Relaxed surfaces of FeSiP6 (C2/m)

Miller indices refer to the conventional cell with roughly a = 11.2 Å, b = 7.9 Å, c = 7.9 Å, beta = 134.8°. A slab's termination, or an adsorbate's site, needn't be the most stable one. Unless it was free, the lattice is the bulk crystal's, which may come from another functional.

A (001) slab (8 Fe, 48 P and 8 Si atoms), relaxed in r2SCAN with the first 26 atoms held:
64
Lattice="6.8291 0 0 -2.3295 12.8957 0 0 0 25.3089" pbc="T T F"
P 2.391 0.268 10.952
P 1.041 2.17 10.952
P 4.641 6.716 10.952
P 3.291 8.617 10.952
Si 5.697 1.621 11.803
Si 3.407 4.845 11.803
Si 1.118 8.069 11.803
Si -1.172 11.293 11.803
P 3.524 1.073 12.654
P 2.174 2.974 12.654
P -1.055 7.52 12.654
P 4.423 9.422 12.654
P 2.24 6.441 13.081
P 4.49 12.889 13.081
P 5.929 2.851 13.865
P 4.646 4.659 13.865
P 1.35 9.299 13.865
P 0.066 11.107 13.865
P 0.892 5.483 14.528
P 3.141 11.931 14.528
Fe 3.432 0.012 14.596
Fe 1.142 3.236 14.596
Fe -1.148 6.46 14.596
Fe 3.392 9.684 14.596
P 1.392 0.989 14.663
P 3.642 7.437 14.663
P 4.048 11.164 7.31
P 5.077 0.101 7.356
P 4.366 3.755 7.476
P 0.415 9.355 7.475
P 2.085 8.048 8.229
P 3.676 5.739 8.262
P 0.025 1.337 8.386
P -1.032 12.434 8.365
P 3.156 2.349 8.871
P -1.275 8.705 8.909
Fe 3.44 0.015 8.96
Fe 3.476 9.697 9.004
P 1.409 10.651 9.024
Fe 1.052 3.154 9.083
P 5.91 4.238 9.078
Fe 5.609 6.481 9.106
P 2.107 4.992 9.715
P 0.873 6.824 9.714
P 5.403 0.338 9.838
P 4.393 11.435 9.856
P 4.551 3.243 10.507
P 0.048 9.719 10.512
P 4.438 1.803 15.285
P 3.172 3.636 15.326
P -0.088 8.255 15.334
P -1.41 10.05 15.311
P 0.049 0.035 16.101
P 2.266 6.445 16.203
P 5.536 5.264 16.477
P 2.381 9.951 16.584
P 1.071 11.875 16.584
P 0.109 3.618 16.674
Si 5.683 1.598 17.195
Si -1.215 11.296 17.239
Si 3.441 4.728 17.345
Si 1.049 8.127 17.341
P 3.458 10.82 18.372
P 2.191 12.68 18.357

A (001) slab (8 Fe, 48 P and 8 Si atoms), relaxed in r2SCAN with the first 26 atoms held:
64
Lattice="6.8291 0 0 -2.3295 12.8957 0 0 0 24.8822" pbc="T T F"
P 2.391 0.268 10.525
P 1.041 2.17 10.525
P 4.641 6.716 10.525
P 3.291 8.617 10.525
Si 5.697 1.621 11.377
Si 3.407 4.845 11.377
Si 1.118 8.069 11.377
Si -1.172 11.293 11.377
P 3.524 1.073 12.228
P 2.174 2.974 12.228
P -1.055 7.52 12.228
P 4.423 9.422 12.228
P 2.24 6.441 12.654
P 4.49 12.889 12.654
P 5.929 2.851 13.438
P 4.646 4.659 13.438
P 1.35 9.299 13.438
P 0.066 11.107 13.438
P 0.892 5.483 14.101
P 3.141 11.931 14.101
Fe 3.432 0.012 14.169
P 1.392 0.989 14.237
Fe 1.142 3.236 14.169
Fe -1.148 6.46 14.169
P 3.642 7.437 14.237
Fe 3.392 9.684 14.169
P 4.997 2.971 7.101
P -0.155 10.158 7.103
P -0.197 1.605 7.818
P -0.859 12.166 7.835
P 3.632 6.093 7.933
P 2.385 7.866 7.943
P 3.287 2.257 8.505
P -1.375 8.792 8.527
Fe 3.373 0.032 8.698
Fe 1.193 3.159 8.665
P 6 4.253 8.686
Fe -1.173 6.507 8.683
Fe 3.385 9.647 8.708
P 1.389 10.689 8.684
P 0.885 6.82 9.248
P 5.453 0.384 9.297
P 2.168 5.02 9.262
P 4.397 11.476 9.288
P 4.611 3.275 10.105
P 0.022 9.714 10.115
P 4.455 1.8 14.902
P 3.167 3.615 14.902
P -0.123 8.247 14.903
P -1.412 10.063 14.905
P 0.038 0.026 15.71
P 2.286 6.473 15.708
P 0.118 3.527 16.154
P 5.618 5.398 16.154
P 2.368 9.976 16.155
P 1.038 11.847 16.153
Si 5.658 1.604 16.853
Si 3.38 4.813 16.855
Si 1.081 8.054 16.855
Si -1.198 11.262 16.858
P 1.099 4.294 18.001
P -0.163 6.073 18
P 3.347 10.746 18.001
P 2.085 12.526 18

A (100) slab (6 Fe, 36 P and 6 Si atoms), relaxed in r2SCAN with the first 16 atoms held:
48
Lattice="7.8785 0 0 0 7.9085 0 0 0 25.009" pbc="T T F"
P 7.777 2.788 11.018
P 2.901 3.954 11.017
P 7.777 5.12 11.018
P 5.093 3.954 11.169
Si 1.976 1.977 11.899
Fe 5.915 1.977 11.899
Si 1.976 5.931 11.899
Fe 5.915 5.931 11.899
P 6.737 0 12.629
P 1.051 0 12.781
P 4.053 1.166 12.779
P 4.053 6.742 12.779
P 6.728 2.846 13.752
P 6.728 5.063 13.752
P 1.15 2.846 13.992
P 1.15 5.063 13.992
P 6.919 0 7.038
P 3.749 1.151 7.048
P 3.749 6.757 7.048
P 1.047 0 7.73
Si 5.787 1.794 8.067
Fe 1.988 1.911 8.092
Fe 1.988 5.997 8.092
Si 5.787 6.115 8.067
P 0.065 2.808 8.734
P 2.786 3.954 8.694
P 0.065 5.101 8.734
P 4.976 3.954 8.762
P 2.806 1.113 9.842
P 2.806 6.796 9.842
P 5.089 1.105 10.119
P 5.089 6.803 10.119
P 6.826 0 14.971
P 3.855 1.135 14.974
P 3.855 6.773 14.974
P 1.138 0 15.114
Fe 1.988 2.022 15.843
Fe 1.988 5.887 15.843
Si 5.897 1.976 15.916
Si 5.897 5.933 15.916
P 2.914 3.954 16.148
P 0.121 2.895 16.649
P 0.121 5.013 16.649
P 4.912 3.954 16.7
P 3.024 1.052 17.572
P 3.024 6.857 17.572
P 5.184 1.134 18.035
P 5.184 6.775 18.035

A (10-1) slab (6 Fe, 36 P and 6 Si atoms), relaxed in r2SCAN with the first 16 atoms held:
48
Lattice="7.8932 0 0 0 7.9085 0 0 0 25.0204" pbc="T T F"
P 2.854 2.788 11.009
P 2.854 5.12 11.009
P 5.04 2.788 11.229
P 5.04 5.12 11.229
P 1.094 0 12.166
P 6.653 0 12.265
P 7.776 2.846 12.27
P 7.776 5.063 12.27
Si 1.979 1.977 13.089
Fe 5.926 1.977 13.089
Si 1.979 5.931 13.089
Fe 5.926 5.931 13.089
P 4.075 1.109 13.908
P 5.198 3.954 13.913
P 4.075 6.8 13.908
P 2.864 3.954 14.011
P 6.691 1.116 6.953
P 6.691 6.792 6.953
P 0.943 1.063 7.401
P 0.943 6.846 7.401
P 4.974 3.954 8.038
P 2.851 3.954 8.51
P 3.829 1.014 8.698
P 3.829 6.895 8.698
Fe 1.97 2.008 9.138
Si 5.9 2.013 9.083
Fe 1.97 5.9 9.138
Si 5.9 5.896 9.083
P 1.156 0 9.953
P 0.092 2.853 9.956
P 0.092 5.055 9.956
P 6.79 0 10.063
P 6.821 1.142 14.865
P 6.821 6.767 14.865
P 1.115 1.152 15.125
P 1.115 6.757 15.125
P 3.798 1.103 16.226
P 5.054 3.954 16.231
P 3.798 6.806 16.226
P 2.759 3.954 16.295
Si 6.039 1.824 16.888
Fe 1.892 1.911 16.907
Fe 1.892 5.997 16.907
Si 6.039 6.085 16.888
P 0.102 2.919 17.484
P 0.102 4.989 17.484
P 1.074 0 17.676
P 6.723 0 18.193

A (010) slab (6 Fe, 36 P and 6 Si atoms), relaxed in r2SCAN with the first 16 atoms held:
48
Lattice="7.8785 0 0 -0.0236 7.8932 0 0 0 24.8942" pbc="T T F"
P 2.786 2.703 11.024
P 4.978 2.855 11.024
P 2.877 5.038 11.024
P 5.069 5.19 11.024
P 1.15 0.12 12.133
P 6.705 7.773 12.133
P 0.101 2.854 12.19
P 7.753 5.039 12.19
Fe 1.964 1.973 13.001
Si 5.903 1.973 13.001
Si 1.952 5.92 13.001
Fe 5.891 5.92 13.001
P 3.826 1.093 13.812
P 4.029 6.8 13.812
P 2.777 3.826 13.87
P 5.078 4.067 13.87
P 6.709 1.151 6.904
P 1.146 6.742 6.904
P 0.996 1.05 7.276
P 6.859 6.843 7.276
P 2.882 3.847 8.202
P 4.973 4.047 8.202
P 3.829 1.001 8.689
P 4.025 6.892 8.689
Fe 1.937 1.968 9.022
Si 5.905 1.979 8.999
Si 1.95 5.914 8.999
Fe 5.918 5.925 9.022
P 0.09 2.865 9.849
P 7.765 5.028 9.849
P 1.123 0.108 9.911
P 6.732 7.785 9.911
P 6.838 1.076 14.913
P 1.017 6.817 14.913
P 1.166 1.237 14.954
P 6.688 6.656 14.954
P 3.816 1.073 16.138
P 4.039 6.82 16.138
P 2.806 3.823 16.168
P 5.049 4.07 16.168
Fe 1.913 1.883 16.841
Si 5.994 1.89 16.813
Si 1.861 6.003 16.813
Fe 5.942 6.011 16.841
P 0.118 2.943 17.297
P 7.737 4.95 17.297
P 1.1 0.138 17.91
P 6.755 7.755 17.91

A (22-1) slab (8 Fe, 48 P and 8 Si atoms), relaxed in r2SCAN with the first 24 atoms held:
64
Lattice="6.8291 0 0 0.0171 11.169 0 0 0 26.8475" pbc="T T F"
P 5.465 6.315 11.522
P 2.391 7.526 11.646
Fe 3.415 0 11.906
P 0.026 1.514 11.889
Fe 3.423 5.584 11.906
P 6.82 9.655 11.923
P 4.455 3.643 12.166
P 1.381 4.854 12.29
P 5.471 11.1 12.882
P 3.322 1.94 12.968
P 6.749 6.313 13.33
Si 1.149 2.79 13.518
Si 1.158 8.375 13.518
P 2.396 10.437 13.706
P 5.805 3.641 14.067
P 3.673 5.65 14.153
P 0.917 0.727 14.746
P 4.672 1.938 14.87
P 2.272 4.067 15.147
Fe 5.713 5.581 15.13
P 2.325 7.095 15.113
Fe 5.721 11.165 15.13
P 6.753 9.224 15.39
P 3.68 10.435 15.514
Si 3.405 2.775 7.05
Si 3.395 8.478 7.152
P 4.71 10.474 7.176
P 5.966 5.596 7.74
P 1.561 3.566 8.111
P 3.232 0.708 8.198
P 4.56 4.034 8.588
P 4.591 7.103 8.597
P 0.395 1.966 8.687
Fe 1.108 5.554 8.793
Fe 1.187 11.135 8.811
P 2.236 9.208 8.994
P 5.926 10.439 9.05
P 3.212 5.554 9.597
P 1.057 7.518 9.771
P 4.453 0.74 10.073
Si 5.7 2.795 10.275
Si 5.695 8.383 10.28
P 0.074 4.87 10.493
P 3.543 9.222 10.89
P 1.384 0.049 10.953
P 0.943 5.541 16.1
P 5.601 7.515 16.138
P 2.223 0.73 16.524
Si 3.431 2.803 16.759
Si 3.442 8.375 16.769
P 4.723 4.839 16.989
P 5.928 0.119 17.416
P 1.176 9.211 17.358
P 3.359 6.349 18.051
P 6.826 7.388 18.065
Fe 1.238 5.606 18.233
Fe 1.212 0.045 18.255
P 1.875 3.537 18.367
P 4.668 1.666 18.458
P 4.68 9.689 18.452
P 3.268 0.058 18.849
P 6.037 4.891 18.792
P 0.762 1.973 19.118
P 5.034 6.753 19.491

A (100) slab (12 Fe, 72 P and 12 Si atoms), relaxed in r2SCAN:
96
Lattice="7.8785 0 0 0 15.8171 0 0 0 26.2204" pbc="T T F"
P 6.608 2.818 6.954
P 6.607 5.086 6.962
P 0.892 2.896 7.429
P 0.887 5.006 7.438
P 6.889 7.967 8.245
P 3.797 1.039 8.313
P 3.797 6.866 8.306
P 3.744 9.043 8.337
P 3.739 14.678 8.337
P 6.89 15.757 8.25
P 1.014 7.956 8.881
P 1.014 15.768 8.886
Fe 1.932 1.913 9.149
Si 5.89 1.944 9.054
Fe 1.933 5.995 9.145
Si 5.888 5.967 9.061
Si 5.789 9.723 9.302
Fe 1.965 9.838 9.303
Fe 1.966 13.886 9.308
Si 5.787 13.998 9.301
P 2.786 3.954 9.863
P 0.037 10.717 9.924
P 2.759 11.862 9.923
P 0.036 12.999 9.907
P 0.062 2.813 10.014
P 4.98 3.955 9.998
P 0.063 5.101 10.026
P 4.946 11.861 9.983
P 2.797 1.13 11.023
P 2.794 6.779 11.02
P 2.776 9.006 11.051
P 2.778 14.718 11.053
P 5.072 1.131 11.249
P 5.076 6.776 11.25
P 5.057 8.983 11.337
P 5.052 14.744 11.335
P 7.757 2.79 12.21
P 2.868 3.959 12.195
P 7.755 5.118 12.231
P 7.729 10.697 12.183
P 2.876 11.858 12.247
P 7.734 13.027 12.159
P 5.057 3.961 12.348
P 5.073 11.855 12.374
Si 1.953 1.981 13.1
Fe 5.886 1.978 13.104
Si 1.952 5.931 13.11
Fe 5.891 5.931 13.11
Si 1.951 9.882 13.12
Fe 5.896 9.885 13.116
Si 1.952 13.84 13.11
Fe 5.891 13.84 13.11
P 6.71 0.008 13.847
P 6.725 7.902 13.873
P 1.028 0.005 13.973
P 4.053 1.166 14.038
P 4.028 6.745 13.989
P 1.036 7.903 14.026
P 4.026 9.073 14.011
P 4.049 14.653 14.061
P 6.725 2.88 14.883
P 6.73 12.936 14.885
P 6.706 5.087 14.97
P 6.711 10.732 14.971
P 1.128 2.856 15.17
P 1.11 5.083 15.2
P 1.106 10.733 15.197
P 1.126 12.961 15.167
P 6.836 0.002 16.238
P 3.84 6.762 16.194
P 6.803 7.908 16.223
P 3.841 9.05 16.207
P 1.145 0.001 16.298
P 3.867 1.146 16.296
P 3.868 14.681 16.314
P 1.118 7.909 16.358
Fe 1.939 2.025 16.918
Si 5.993 2.14 16.918
Si 5.995 13.682 16.919
Fe 1.938 13.794 16.913
Fe 1.971 5.868 17.075
Fe 1.971 9.95 17.071
Si 5.894 5.896 17.16
Si 5.892 9.919 17.166
P 2.89 3.907 17.34
P 2.89 11.912 17.334
P 0.16 2.82 17.883
P 0.107 4.997 17.915
P 0.107 10.824 17.908
P 0.165 13.002 17.883
P 4.893 3.896 17.975
P 4.893 11.923 17.97
P 3.017 6.857 18.782
P 3.012 8.966 18.791
P 5.175 6.777 19.259
P 5.174 9.045 19.266

A (10-1) slab (12 Fe, 72 P and 12 Si atoms), relaxed in r2SCAN:
96
Lattice="7.9085 0 0 0 15.7865 0 0 0 26.1777" pbc="T T F"
P 1.115 9.056 6.947
P 6.794 9.056 6.947
P 1.068 6.918 7.393
P 6.84 6.918 7.393
P 3.954 2.821 8.022
P 3.954 10.764 7.961
P 3.954 5.017 8.507
P 3.954 12.925 8.503
P 1.033 11.985 8.645
P 6.876 11.985 8.645
P 1.02 4.016 8.756
P 6.889 4.016 8.756
Fe 2.01 5.88 9.147
Fe 5.899 5.88 9.147
Si 2.032 9.916 9.058
Si 5.876 9.916 9.058
Si 2.138 2.068 9.315
Si 5.77 2.068 9.315
Fe 2.049 13.753 9.254
Fe 5.86 13.753 9.254
P 0 14.592 9.794
P 0 1.099 9.884
P 0 6.739 9.946
P 2.853 15.646 9.927
P 5.055 15.646 9.927
P 2.856 7.783 9.969
P 5.053 7.783 9.969
P 0 9.006 10.042
P 2.806 12.902 11.019
P 5.103 12.902 11.019
P 2.804 5.084 11.053
P 5.104 5.084 11.053
P 2.805 10.715 11.223
P 5.104 10.715 11.223
P 2.816 2.895 11.325
P 5.092 2.895 11.325
P 0 14.718 12.042
P 2.85 0.119 12.247
P 5.058 0.119 12.247
P 0 1.262 12.163
P 0 6.803 12.165
P 0 9.133 12.247
P 2.846 8.014 12.276
P 5.063 8.014 12.276
Si 1.975 13.787 13.044
Si 5.934 13.787 13.044
Fe 1.977 1.967 13.089
Fe 5.931 1.967 13.089
Si 1.98 5.934 13.134
Si 5.929 5.934 13.134
Fe 1.977 9.861 13.089
Fe 5.931 9.861 13.089
P 1.104 3.816 13.931
P 6.804 3.816 13.931
P 3.954 10.589 13.931
P 1.108 11.707 13.902
P 6.8 11.707 13.902
P 3.954 2.673 14.015
P 3.954 12.918 14.013
P 3.954 5.003 14.136
P 1.138 1.039 14.853
P 6.771 1.039 14.853
P 1.15 9.006 14.954
P 6.759 9.006 14.954
P 1.15 14.637 15.124
P 6.759 14.637 15.124
P 1.148 6.819 15.159
P 6.76 6.819 15.159
P 3.954 10.716 16.136
P 1.099 11.939 16.209
P 6.81 11.939 16.209
P 3.954 12.982 16.232
P 3.954 2.836 16.293
P 1.101 4.075 16.251
P 6.807 4.075 16.251
P 3.954 5.129 16.383
Si 1.816 1.867 16.863
Si 6.093 1.867 16.863
Fe 1.906 5.969 16.924
Fe 6.003 5.969 16.924
Fe 1.945 13.841 17.031
Fe 5.964 13.841 17.031
Si 1.922 9.805 17.12
Si 5.987 9.805 17.12
P 2.934 15.706 17.421
P 4.974 15.706 17.421
P 2.922 7.736 17.533
P 4.987 7.736 17.533
P 0 6.796 17.675
P 0 14.705 17.671
P 0 1.114 18.155
P 0 8.958 18.217
P 2.886 12.803 18.785
P 5.022 12.803 18.785
P 2.84 10.665 19.231
P 5.069 10.665 19.231

A (010) slab (12 Fe, 72 P and 12 Si atoms), relaxed in r2SCAN:
96
Lattice="7.8785 0 0 -0.0473 15.7864 0 0 0 26.0028" pbc="T T F"
P 6.704 1.145 6.893
P 1.117 14.616 6.898
P 0.986 1.026 7.284
P 6.842 14.745 7.305
P 2.816 3.866 8.084
P 5.018 11.91 8.104
P 4.95 4.085 8.187
P 2.881 11.688 8.215
P 3.821 0.997 8.677
P 4.05 6.886 8.665
P 3.782 8.895 8.733
P 4.005 14.779 8.69
Fe 1.925 1.966 9.002
Si 5.885 1.989 8.983
Si 1.941 13.791 8.995
Fe 5.902 13.813 9.024
Fe 5.84 5.833 9.144
Si 2.042 5.837 9.184
Fe 1.994 9.949 9.175
Si 5.796 9.944 9.208
P 0.084 2.863 9.834
P 7.745 5.019 9.825
P 6.737 7.761 9.776
P 1.1 8.013 9.787
P 1.12 0.105 9.908
P 0.088 10.763 9.854
P 7.745 12.919 9.859
P 6.705 15.682 9.918
P 2.774 2.716 11.033
P 4.978 2.835 11.025
P 5.094 5.149 11.029
P 2.853 12.946 11.039
P 2.889 5.002 11.08
P 2.74 10.642 11.059
P 4.943 10.799 11.097
P 5.055 13.073 11.059
P 6.702 7.779 12.046
P 1.153 0.124 12.128
P 1.125 8.011 12.061
P 6.68 15.66 12.141
P 0.101 2.851 12.165
P 7.759 5.039 12.171
P 0.072 10.748 12.203
P 7.73 12.935 12.195
Fe 1.964 1.973 13.001
Si 5.903 1.973 13.001
Si 1.937 5.918 13.007
Fe 5.894 5.915 12.977
Fe 1.94 9.866 13.001
Si 5.879 9.866 13.001
Si 1.943 13.815 12.996
Fe 5.865 13.818 13.026
P 3.826 1.096 13.838
P 4.028 6.798 13.808
P 3.808 8.985 13.799
P 4 14.694 13.831
P 2.774 3.823 13.875
P 5.078 4.073 13.862
P 2.755 11.722 13.942
P 5.057 11.954 13.957
P 6.703 6.66 14.944
P 6.816 8.934 14.906
P 1.14 9.091 14.944
P 0.991 14.731 14.923
P 6.827 1.112 14.978
P 1.153 1.231 14.969
P 1.027 6.787 14.964
P 6.665 14.584 14.974
P 2.807 3.842 16.094
P 5.054 4.051 16.085
P 4.014 6.814 16.143
P 3.792 8.97 16.148
P 3.844 1.084 16.169
P 2.78 11.72 16.216
P 5.022 11.972 16.227
P 4.014 14.714 16.178
Fe 1.886 9.784 16.827
Si 5.963 9.789 16.795
Si 1.838 13.896 16.818
Fe 5.918 13.9 16.859
Fe 2.002 1.981 17.001
Si 5.921 1.958 17.02
Si 1.939 5.942 17.008
Fe 5.857 5.92 16.979
P 0.106 2.95 17.326
P 7.754 4.954 17.313
P 0.099 10.838 17.27
P 7.709 12.847 17.338
P 0.999 8.045 17.788
P 6.809 15.648 17.816
P 1.112 0.081 17.919
P 6.741 7.823 17.899
P 2.941 2.921 18.719
P 4.917 4.988 18.698
P 5.102 2.802 19.11
P 2.763 5.117 19.104

A (001) slab (16 Fe, 96 P and 16 Si atoms), relaxed in r2SCAN:
128
Lattice="13.6582 0 0 -4.4996 12.8957 0 0 0 25.3089" pbc="T T F"
Si 5.735 7.864 7.026
Si 8.202 11.337 7.026
Si 1.137 1.471 7.065
Si 3.565 4.888 7.065
P 11.493 0.257 7.904
P 12.696 2.013 7.926
P 2.361 6.692 7.926
P 3.623 8.406 7.904
P 4.89 0.038 8.072
P 6.154 1.818 8.072
P 6.909 9.643 8.1
P 2.285 3.226 8.162
P 9.68 6.295 8.184
P -2.675 8.129 8.184
P 9.074 2.85 8.377
P 0.377 9.836 8.377
P 8.123 0.971 8.946
P 1.838 11.353 8.946
P 1.397 0.382 9.101
P 4.678 5.001 9.101
P 6 6.804 9.081
P 9.29 11.436 9.081
P 11.382 5.115 9.294
P -1.001 6.911 9.294
P 5.501 10.642 9.598
P 0.891 4.216 9.674
Fe 3.429 0.003 9.846
P 3.674 2.24 9.82
Fe 5.705 3.208 9.846
Fe 12.498 3.246 9.809
P 7.805 4.124 9.762
Fe 8.066 6.38 9.836
Fe 1.132 6.472 9.809
P 8.298 8.656 9.758
Fe -3.288 9.625 9.836
Fe 3.474 9.652 9.753
P -1.244 10.614 9.762
Fe 5.768 12.882 9.753
P 10.52 2.234 9.964
P 1.436 8.674 9.964
P 4.474 7.882 10.525
P 7.769 12.521 10.525
P -0.105 1.443 10.562
P 6.728 1.455 10.646
P 3.182 6.071 10.562
P 0.921 12.51 10.646
P 9.988 6.088 10.779
P -2.379 7.906 10.779
P 6.897 9.651 11.176
P 2.286 3.226 11.261
P 9.171 3.189 11.414
P 0.089 9.633 11.414
P 6.971 6.153 11.742
P -3.434 10.733 11.742
P 3.378 10.738 11.705
P 4.711 12.615 11.705
P -1.199 4.283 11.812
P 5.615 4.273 11.762
P 0.139 6.168 11.812
P -2.106 12.633 11.762
Si 5.717 8.047 12.507
Si 8.023 11.293 12.507
Si 1.133 1.613 12.582
Si 3.429 4.846 12.582
Si 8.004 1.596 12.675
Si 1.209 11.259 12.675
Si 10.273 4.811 12.75
Si -1.08 8.058 12.75
P 4.498 9.937 13.446
P 5.837 11.822 13.446
P 6.743 3.472 13.496
P 8.071 5.372 13.515
P -2.334 9.952 13.515
P -0.978 11.832 13.496
P -0.074 3.49 13.553
P 1.259 5.367 13.553
P 13.625 0.02 13.843
P 4.549 6.472 13.843
P 2.351 12.879 13.996
P 11.399 6.454 14.081
P 7.017 8.199 14.478
P 8.308 10.016 14.478
P 2.409 1.754 14.612
P 3.716 3.594 14.612
P 9.242 1.766 14.695
P 10.527 3.584 14.732
P 0.163 8.222 14.732
P 1.456 10.034 14.695
P 12.275 0.976 15.293
P 3.202 7.431 15.293
Fe 3.432 0.001 15.411
P 5.463 0.969 15.437
Fe 5.708 3.206 15.411
Fe 7.926 6.48 15.421
Fe 3.506 9.632 15.448
Fe 10.23 9.724 15.421
Fe 5.797 12.859 15.448
Fe 12.528 3.223 15.504
P 5.881 5.49 15.495
Fe 1.163 6.452 15.504
P 9.997 7.449 15.5
P -3.168 11.98 15.495
P 3.747 11.888 15.584
P -0.863 5.462 15.66
P 5.639 9.194 15.963
P 6.914 10.989 15.963
P 7.74 2.827 16.157
P 9.006 4.669 16.177
P -1.363 9.301 16.177
P -0.041 11.103 16.157
P 1.014 2.238 16.311
P 2.8 4.752 16.311
P 0.063 0.359 16.881
P 4.26 6.269 16.881
P 7.313 7.976 17.074
P 8.615 9.81 17.074
P 2.352 12.879 17.095
P 2.983 1.392 17.186
P 4.247 3.171 17.186
P 11.387 6.462 17.158
P 10.1 1.196 17.332
P 2.277 9.412 17.332
P 11.302 2.952 17.354
P 1.015 7.698 17.354
Si 8 1.738 18.192
Si 10.094 4.768 18.232
Si -1.097 8.241 18.232
Si 1.073 11.217 18.192
